Relaxed structures: F-43m CdTe(100) on P4/nmm ThOS(001)

4 cells of CdTe(100) on 5 of ThOS(001), with [01-1] along [120]; the film is strained by −3.9% and −3.9% in the plane and +5.4% along its normal. The learned potential PET-MAD placed the film on the substrate, for up to three pairs of terminations. DFT then relaxed up to 6 Å on each side of the interface, with the rest of the substrate held and the rest of the film rigid, and the same atoms of each slab alone.

The interface (28 Cd, 40 O, 40 S, 28 Te and 40 Th atoms), relaxed in r2SCAN+rVV10:
176
Lattice="3.9669 7.9338 0 -7.9338 3.9669 0 0 0 64" pbc="T T F"
S -5.957 3.97 7.448
S -1.99 3.97 7.448
S 1.977 3.97 7.448
S -1.99 7.937 7.448
S 1.977 7.937 7.448
Th -0.001 1.981 8.578
Th -3.968 5.948 8.578
Th -0.001 5.948 8.578
Th -3.968 9.915 8.578
Th -0.001 9.915 8.578
O -1.981 1.984 9.909
O -7.931 3.967 9.908
O -3.965 3.967 9.908
O 0.002 3.967 9.908
O -5.948 5.951 9.909
O -1.981 5.951 9.909
O 1.986 5.951 9.909
O -3.965 7.934 9.908
O 0.002 7.934 9.908
O -1.981 9.918 9.909
Th -5.95 3.969 11.249
Th -1.983 3.969 11.249
Th 1.984 3.969 11.249
Th -1.983 7.935 11.249
Th 1.984 7.935 11.249
S -3.967 1.983 12.335
S 0 1.983 12.335
S -3.967 5.95 12.335
S 0 5.95 12.335
S -3.967 9.917 12.335
S -5.95 3.967 14.212
S -1.983 3.967 14.212
S 1.983 3.967 14.212
S -1.983 7.934 14.212
S 1.983 7.934 14.212
Th -3.967 1.983 15.299
Th 0 1.983 15.299
Th -3.967 5.95 15.299
Th 0 5.95 15.299
Th -3.967 9.917 15.299
O 0 0 16.65
O -1.983 1.983 16.65
O -3.967 3.967 16.65
O 0 3.967 16.65
O -5.95 5.95 16.65
O -1.983 5.95 16.65
O 1.983 5.95 16.65
O -3.967 7.934 16.65
O 0 7.934 16.65
O -1.983 9.917 16.65
Th -5.95 3.967 18.001
Th -1.983 3.967 18.001
Th 1.983 3.967 18.001
Th -1.983 7.934 18.001
Th 1.983 7.934 18.001
S -3.967 1.983 19.088
S 0 1.983 19.088
S -3.967 5.95 19.088
S 0 5.95 19.088
S -3.967 9.917 19.088
S -5.95 3.967 20.965
S -1.983 3.967 20.965
S 1.983 3.967 20.965
S -1.983 7.934 20.965
S 1.983 7.934 20.965
Th -3.967 1.983 22.052
Th 0 1.983 22.052
Th -3.967 5.95 22.052
Th 0 5.95 22.052
Th -3.967 9.917 22.052
O 0 0 23.403
O -1.983 1.983 23.403
O -3.967 3.967 23.403
O 0 3.967 23.403
O -5.95 5.95 23.403
O -1.983 5.95 23.403
O 1.983 5.95 23.403
O -3.967 7.934 23.403
O 0 7.934 23.403
O -1.983 9.917 23.403
Th -5.95 3.967 24.754
Th -1.983 3.967 24.754
Th 1.983 3.967 24.754
Th -1.983 7.934 24.754
Th 1.983 7.934 24.754
S -3.967 1.983 25.841
S 0 1.983 25.841
S -3.967 5.95 25.841
S 0 5.95 25.841
S -3.967 9.917 25.841
S -5.95 3.967 27.718
S -1.983 3.967 27.718
S 1.983 3.967 27.718
S -1.983 7.934 27.718
S 1.983 7.934 27.718
Th 0.004 1.983 28.801
Th -3.967 5.959 28.8
Th 0.012 5.95 28.811
Th -3.98 9.918 28.813
Th -0.003 9.903 28.801
O -1.964 1.977 30.124
O -3.966 3.959 30.101
O -5.956 5.961 30.125
O -1.982 5.954 30.138
O 0.003 7.913 30.139
O -2.002 9.908 30.141
O 0.009 3.983 30.164
O 1.989 5.949 30.213
O -3.976 7.949 30.18
O -3.97 11.89 30.159
Th -5.934 3.975 31.469
Th -2.003 3.955 31.451
Th -5.958 7.904 31.54
Th -1.982 7.936 31.488
Th 1.991 7.962 31.531
S 0.032 9.899 32.525
S 0.025 1.997 32.608
S -4.005 5.882 32.568
S -0.063 5.992 32.647
S -3.913 9.936 32.719
Cd -3.371 11.096 35.222
Cd -0.622 5.718 35.343
Te 1.476 4.074 35.714
Te 2.28 8.489 35.67
Te -2.987 6.864 35.83
Te -4.77 2.71 35.85
Cd -0.2 2.407 37.35
Cd 1.977 6.294 37.487
Cd -4 4.818 37.557
Cd -1.8 8.678 37.62
Te -2.023 3.594 39.177
Te -6.105 5.604 39.22
Te 0.097 7.461 39.252
Te -3.926 9.507 39.252
Cd -2.992 1.585 40.939
Cd -6.959 3.569 40.939
Cd -1.008 5.552 40.939
Cd -4.975 7.536 40.939
Te -1.008 0.594 42.66
Te -4.975 2.577 42.66
Te 0.975 4.561 42.66
Te -2.992 6.544 42.66
Cd -0.017 2.577 44.38
Cd -3.983 4.561 44.38
Cd 1.967 6.544 44.38
Cd -2 8.527 44.38
Te -2 3.569 46.1
Te -5.967 5.552 46.1
Te -0.017 7.536 46.1
Te -3.983 9.519 46.1
Cd -2.992 1.585 47.82
Cd -6.959 3.569 47.82
Cd -1.008 5.552 47.82
Cd -4.975 7.536 47.82
Te -1.008 0.594 49.54
Te -4.975 2.577 49.54
Te 0.975 4.561 49.54
Te -2.992 6.544 49.54
Cd -0.017 2.577 51.26
Cd -3.983 4.561 51.26
Cd 1.967 6.544 51.26
Cd -2 8.527 51.26
Te -2.014 3.572 52.974
Te -5.956 5.546 52.972
Te -0.006 7.529 52.972
Te -3.998 9.522 52.974
Cd -2.993 1.581 54.706
Cd -6.956 3.564 54.705
Cd -1.005 5.548 54.705
Cd -4.977 7.532 54.706
Te -0.827 0.95 56.464
Te 0.802 4.211 56.474
Cd -3.983 4.567 56.543
Cd 1.967 6.55 56.543
Te -2.81 6.9 56.464
Te -1.181 10.162 56.474

The strained slab of F-43m CdTe(100) alone (28 Cd and 28 Te atoms), relaxed in r2SCAN+rVV10:
56
Lattice="3.9669 7.9338 0 -7.9338 3.9669 0 0 0 34.56" pbc="T T F"
Cd -6.953 3.55 6.819
Cd -1.003 5.533 6.818
Te -1.373 0.762 6.919
Te -4.596 2.377 6.919
Te 1.353 4.358 6.919
Te -3.355 6.714 6.919
Cd -0.009 2.56 8.674
Cd -3.975 4.546 8.675
Cd 1.976 6.526 8.674
Cd -1.989 8.511 8.674
Te -1.983 3.568 10.407
Te -5.968 5.517 10.408
Te -0.016 7.5 10.408
Te -3.965 9.518 10.407
Cd -2.979 1.565 12.12
Cd -6.946 3.548 12.12
Cd -0.996 5.532 12.12
Cd -4.963 7.515 12.12
Te -0.996 0.573 13.84
Te -4.963 2.557 13.84
Te 0.988 4.54 13.84
Te -2.979 6.524 13.84
Cd -0.004 2.557 15.56
Cd -3.971 4.54 15.56
Cd 1.979 6.524 15.56
Cd -1.988 8.507 15.56
Te -1.988 3.548 17.28
Te -5.955 5.532 17.28
Te -0.004 7.515 17.28
Te -3.971 9.499 17.28
Cd -2.979 1.565 19
Cd -6.946 3.548 19
Cd -0.996 5.532 19
Cd -4.963 7.515 19
Te -0.996 0.573 20.72
Te -4.963 2.557 20.72
Te 0.988 4.54 20.72
Te -2.979 6.524 20.72
Cd -0.004 2.557 22.441
Cd -3.971 4.54 22.441
Cd 1.979 6.524 22.441
Cd -1.988 8.507 22.441
Te -2.002 3.551 24.154
Te -5.944 5.525 24.153
Te 0.007 7.509 24.153
Te -3.985 9.502 24.154
Cd -2.981 1.561 25.887
Cd -6.944 3.544 25.885
Cd -0.993 5.527 25.885
Cd -4.964 7.511 25.887
Te -0.814 0.929 27.644
Te -2.798 6.88 27.644
Te 0.815 4.191 27.654
Cd -3.971 4.546 27.723
Cd 1.98 6.53 27.723
Te -1.169 10.141 27.654

The interface (28 Cd, 40 O, 40 S, 28 Te and 40 Th atoms), relaxed in r2SCAN+rVV10:
176
Lattice="3.9669 7.9338 0 -7.9338 3.9669 0 0 0 64.8" pbc="T T F"
S -5.957 3.97 6.779
S -1.99 3.97 6.779
S 1.977 3.97 6.779
S -1.99 7.937 6.779
S 1.977 7.937 6.779
Th -0.001 1.981 7.909
Th -3.968 5.948 7.909
Th -0.001 5.948 7.909
Th -3.968 9.915 7.909
Th -0.001 9.915 7.909
O -1.981 1.984 9.24
O -7.931 3.967 9.238
O -3.965 3.967 9.238
O 0.002 3.967 9.238
O -5.948 5.951 9.24
O -1.981 5.951 9.24
O 1.986 5.951 9.24
O -3.965 7.934 9.238
O 0.002 7.934 9.238
O -1.981 9.918 9.24
Th -5.95 3.969 10.58
Th -1.983 3.969 10.58
Th 1.984 3.969 10.58
Th -1.983 7.935 10.58
Th 1.984 7.935 10.58
S -3.967 1.983 11.666
S 0 1.983 11.666
S -3.967 5.95 11.666
S 0 5.95 11.666
S -3.967 9.917 11.666
S -5.95 3.967 13.543
S -1.983 3.967 13.543
S 1.983 3.967 13.543
S -1.983 7.934 13.543
S 1.983 7.934 13.543
Th -3.967 1.983 14.63
Th 0 1.983 14.63
Th -3.967 5.95 14.63
Th 0 5.95 14.63
Th -3.967 9.917 14.63
O 0 0 15.981
O -1.983 1.983 15.981
O -3.967 3.967 15.981
O 0 3.967 15.981
O -5.95 5.95 15.981
O -1.983 5.95 15.981
O 1.983 5.95 15.981
O -3.967 7.934 15.981
O 0 7.934 15.981
O -1.983 9.917 15.981
Th -5.95 3.967 17.332
Th -1.983 3.967 17.332
Th 1.983 3.967 17.332
Th -1.983 7.934 17.332
Th 1.983 7.934 17.332
S -3.967 1.983 18.419
S 0 1.983 18.419
S -3.967 5.95 18.419
S 0 5.95 18.419
S -3.967 9.917 18.419
S -5.95 3.967 20.296
S -1.983 3.967 20.296
S 1.983 3.967 20.296
S -1.983 7.934 20.296
S 1.983 7.934 20.296
Th -3.967 1.983 21.383
Th 0 1.983 21.383
Th -3.967 5.95 21.383
Th 0 5.95 21.383
Th -3.967 9.917 21.383
O 0 0 22.734
O -1.983 1.983 22.734
O -3.967 3.967 22.734
O 0 3.967 22.734
O -5.95 5.95 22.734
O -1.983 5.95 22.734
O 1.983 5.95 22.734
O -3.967 7.934 22.734
O 0 7.934 22.734
O -1.983 9.917 22.734
Th -5.95 3.967 24.085
Th -1.983 3.967 24.085
Th 1.983 3.967 24.085
Th -1.983 7.934 24.085
Th 1.983 7.934 24.085
S -3.967 1.983 25.172
S 0 1.983 25.172
S -3.967 5.95 25.172
S 0 5.95 25.172
S -3.967 9.917 25.172
S -5.95 3.967 27.049
S -1.983 3.967 27.049
S 1.983 3.967 27.049
S -1.983 7.934 27.049
S 1.983 7.934 27.049
Th -0.003 1.98 28.122
Th -0.002 5.961 28.117
Th -3.958 9.919 28.141
Th -0.01 9.917 28.138
Th -3.969 5.947 28.159
O -0.001 3.975 29.448
O -0.006 0.003 29.487
O -1.997 1.981 29.464
O -3.971 3.937 29.479
O -5.974 5.948 29.465
O -1.959 5.954 29.466
O 1.976 5.955 29.457
O 0.004 7.939 29.511
O -3.969 7.952 29.466
O -1.976 9.92 29.532
Th -1.97 3.962 30.792
Th 1.968 3.983 30.787
Th 1.988 7.932 30.817
Th -5.969 3.984 30.861
Th -1.988 7.924 30.857
S -3.963 5.941 31.827
S -0.06 2.05 31.957
S 0.047 5.886 32.007
S -4.044 9.934 31.995
S -3.874 1.969 32.083
Te -5.811 4.44 34.214
Te -2.275 7.754 34.193
Cd -0.622 9.92 35.026
Cd -4.792 6.834 35.42
Cd -0.969 5.775 35.566
Cd -3.876 11.767 35.95
Te 0.831 4.14 36.891
Te 1.656 8.626 36.945
Te -3.273 5.64 37.432
Te -2.193 10.07 37.46
Cd -0.748 2.36 38.763
Cd 1.265 6.337 38.788
Cd -4.874 3.983 39.002
Cd -2.923 7.876 38.996
Te -2.746 3.267 40.612
Te -6.713 5.251 40.612
Te -0.763 7.234 40.612
Te -4.73 9.217 40.612
Cd -1.754 5.251 42.332
Cd -5.721 7.234 42.332
Cd 0.229 9.217 42.332
Cd -3.738 11.201 42.332
Te 0.229 4.259 44.052
Te -3.738 6.242 44.052
Te 2.212 8.226 44.052
Te -1.754 10.209 44.052
Cd -0.763 2.276 45.772
Cd -4.73 4.259 45.772
Cd 1.221 6.242 45.772
Cd -2.746 8.226 45.772
Te -2.746 3.267 47.492
Te -6.713 5.251 47.492
Te -0.763 7.234 47.492
Te -4.73 9.217 47.492
Cd -1.754 5.251 49.213
Cd -5.721 7.234 49.213
Cd 0.229 9.217 49.213
Cd -3.738 11.201 49.213
Te 0.229 4.259 50.933
Te -3.738 6.242 50.933
Te 2.212 8.226 50.933
Te -1.754 10.209 50.933
Cd -0.752 2.294 52.649
Cd -2.735 8.244 52.649
Cd -4.734 4.236 52.651
Cd 1.217 6.219 52.651
Te -2.738 3.274 54.382
Te -6.707 5.259 54.376
Te -0.756 7.243 54.376
Te -4.722 9.224 54.382
Cd -2.233 5.509 56.014
Cd -5.223 6.997 56.02
Cd 3.717 7.493 56.014
Cd 0.727 8.98 56.02
Te -3.753 6.195 58.111
Te 2.198 8.179 58.111

The strained slab of F-43m CdTe(100) alone (28 Cd and 28 Te atoms), relaxed in r2SCAN+rVV10:
56
Lattice="3.9669 7.9338 0 -7.9338 3.9669 0 0 0 38.4" pbc="T T F"
Te -6.361 4.159 6.93
Te -1.939 6.906 6.931
Cd -4.387 5.834 7.874
Cd -1.784 9.491 7.87
Cd -7.656 3.919 9.467
Cd -1.352 5.723 9.469
Te 0.633 4.182 10.456
Te 1.824 8.545 10.46
Te -3.875 6.261 10.622
Te -1.744 10.155 10.618
Cd -0.768 2.419 12.185
Cd 1.262 6.361 12.185
Cd -4.754 4.268 12.339
Cd -2.799 8.252 12.339
Te -2.785 3.285 13.985
Te -6.752 5.269 13.985
Te -0.801 7.252 13.985
Te -4.768 9.235 13.985
Cd -1.793 5.269 15.706
Cd -5.76 7.252 15.706
Cd 0.19 9.235 15.706
Cd -3.777 11.219 15.706
Te 0.19 4.277 17.426
Te -3.777 6.26 17.426
Te 2.174 8.244 17.426
Te -1.793 10.227 17.426
Cd -0.801 2.293 19.146
Cd -4.768 4.277 19.146
Cd 1.182 6.26 19.146
Cd -2.785 8.244 19.146
Te -2.785 3.285 20.866
Te -6.752 5.269 20.866
Te -0.801 7.252 20.866
Te -4.768 9.235 20.866
Cd -1.793 5.269 22.586
Cd -5.76 7.252 22.586
Cd 0.19 9.235 22.586
Cd -3.777 11.219 22.586
Te 0.19 4.277 24.306
Te -3.777 6.26 24.306
Te 2.174 8.244 24.306
Te -1.793 10.227 24.306
Cd -0.79 2.312 26.022
Cd -4.772 4.253 26.024
Cd 1.178 6.237 26.024
Cd -2.774 8.262 26.022
Te -6.745 5.277 27.75
Te -0.795 7.26 27.75
Te -2.777 3.292 27.756
Te -4.761 9.242 27.756
Cd -2.272 5.527 29.387
Cd -5.262 7.015 29.394
Cd 3.678 7.511 29.387
Cd 0.688 8.998 29.394
Te -3.791 6.213 31.484
Te 2.159 8.197 31.484
